Relaxed structures from a DFT study of the gas-phase ligand exchange Ir(EtCp)(chd) + Al(CH3)3 → Ir(CH3)(chd) + Al(EtCp)(CH3)2; chd: 1,3-cyclohexadiene

They can include metastable forms and fragments. Learned potentials proposed many of the starting structures.

A free molecule (7 C, 11 H and 1 Ir atoms, singlet), relaxed in ωB97X-D3(BJ):
19
pbc="F F F"
Ir 0.017 -0.563 1.096
C 0.963 -2.379 1.195
H 1.418 -2.787 0.28
H 0.229 -3.123 1.574
H 1.755 -2.307 1.97
C -1.489 0.935 0.669
H -2.389 1.07 1.274
C -0.283 1.58 0.981
H -0.191 2.246 1.843
C 0.853 1.077 0.217
H 1.841 1.393 0.573
C 0.722 0.955 -1.297
H 0.783 1.957 -1.757
H 1.579 0.377 -1.675
C -0.604 0.248 -1.64
H -1.249 0.873 -2.282
H -0.413 -0.685 -2.192
C -1.342 -0.097 -0.352
H -2.2 -0.769 -0.475

A free molecule (1 Al, 9 C and 15 H atoms, singlet), relaxed in ωB97X-D3(BJ):
25
pbc="F F F"
Al 0.418 -0.266 0.963
C 0.275 -2.144 0.396
H 0.117 -2.773 1.293
H 1.231 -2.484 -0.042
H -0.53 -2.38 -0.317
C 2.004 -0.004 2.102
H 2.69 0.751 1.679
H 2.579 -0.936 2.235
H 1.726 0.36 3.107
C 0.118 -0.187 -2.749
H 0.667 0.753 -2.912
H 0.781 -0.877 -2.201
H -0.083 -0.627 -3.738
C -1.184 0.049 -1.982
H -1.837 0.718 -2.57
H -1.735 -0.899 -1.88
C -0.998 0.647 -0.611
C -0.003 1.6 -0.22
H 0.75 2.044 -0.872
C -0.204 1.922 1.149
H 0.421 2.586 1.745
C -1.255 1.111 1.636
H -1.632 1.091 2.659
C -1.759 0.345 0.539
H -2.556 -0.398 0.59

The reactants' complex (1 Al, 16 C, 26 H and 1 Ir atoms, singlet), relaxed in ωB97X-D3(BJ):
44
pbc="F F F"
Ir -0.346 -0.063 0.097
C -1.124 -3.652 1.503
H -1.861 -4.468 1.564
H -0.841 -3.524 0.448
H -0.228 -3.974 2.057
C -1.698 -2.36 2.076
H -1.934 -2.502 3.145
H -2.652 -2.115 1.582
C -0.778 -1.173 1.957
C 0.633 -1.182 1.739
H 1.243 -2.065 1.556
C 1.119 0.165 1.787
H 2.163 0.46 1.722
C 0.001 1.026 2.06
H 0.041 2.101 2.207
C -1.163 0.21 2.125
H -2.178 0.559 2.314
C -0.029 0.329 -1.973
H 0.69 1.035 -2.384
C -1.356 0.722 -1.595
H -1.687 1.76 -1.645
C -2.117 -0.361 -1.032
H -3.051 -0.072 -0.536
C -2.142 -1.729 -1.698
H -2.831 -1.709 -2.561
H -2.561 -2.46 -0.987
C -0.721 -2.13 -2.119
H -0.43 -3.091 -1.667
H -0.649 -2.271 -3.212
C 0.262 -1.051 -1.684
H 1.321 -1.325 -1.758
Al 1.563 2.241 -0.314
C 2.146 3.204 1.32
H 1.364 3.85 1.756
H 2.601 2.627 2.142
H 2.934 3.893 0.958
C 0.443 3.492 -1.358
H 0.169 3.218 -2.389
H 1.015 4.436 -1.422
H -0.489 3.742 -0.819
C 3.04 1.203 -1.127
H 3.955 1.823 -1.112
H 3.273 0.289 -0.553
H 2.888 0.891 -2.174

The products' complex (1 Al, 16 C, 26 H and 1 Ir atoms, singlet), relaxed in ωB97X-D3(BJ):
44
pbc="F F F"
Ir -0.158 0.173 0.9
C -2.154 -1.618 -3.673
H -1.982 -0.973 -4.549
H -3.024 -2.257 -3.888
H -1.276 -2.274 -3.561
C -2.382 -0.787 -2.412
H -2.562 -1.464 -1.558
H -3.307 -0.193 -2.52
C -1.247 0.139 -2.069
C -0.017 0.242 -2.698
H 0.314 -0.35 -3.553
C 0.804 1.19 -2
H 1.691 1.685 -2.408
C 0.013 1.721 -0.925
H 0.236 2.642 -0.386
C -1.239 1.027 -0.932
H -2.138 1.377 -0.415
C 0.539 1.562 2.408
H 1.269 2.323 2.127
C 0.979 0.208 2.67
H 2.041 -0.045 2.663
C -0.062 -0.752 2.806
H 0.239 -1.802 2.863
C -1.347 -0.389 3.537
H -1.156 -0.423 4.624
H -2.107 -1.159 3.333
C -1.866 1.004 3.116
H -2.134 1.605 4.002
H -2.792 0.906 2.527
C -0.847 1.764 2.282
H -1.176 2.733 1.892
Al 1.917 0.142 -0.44
C 2.843 -1.447 -1.129
H 3.194 -2.089 -0.301
H 3.743 -1.132 -1.685
H 2.239 -2.081 -1.797
C -0.117 -1.716 0.024
H 0.551 -2.433 0.527
H 0.041 -1.799 -1.06
H -1.156 -2.06 0.215
C 3.183 1.494 0.263
H 2.76 2.509 0.358
H 3.607 1.224 1.246
H 4.043 1.57 -0.426
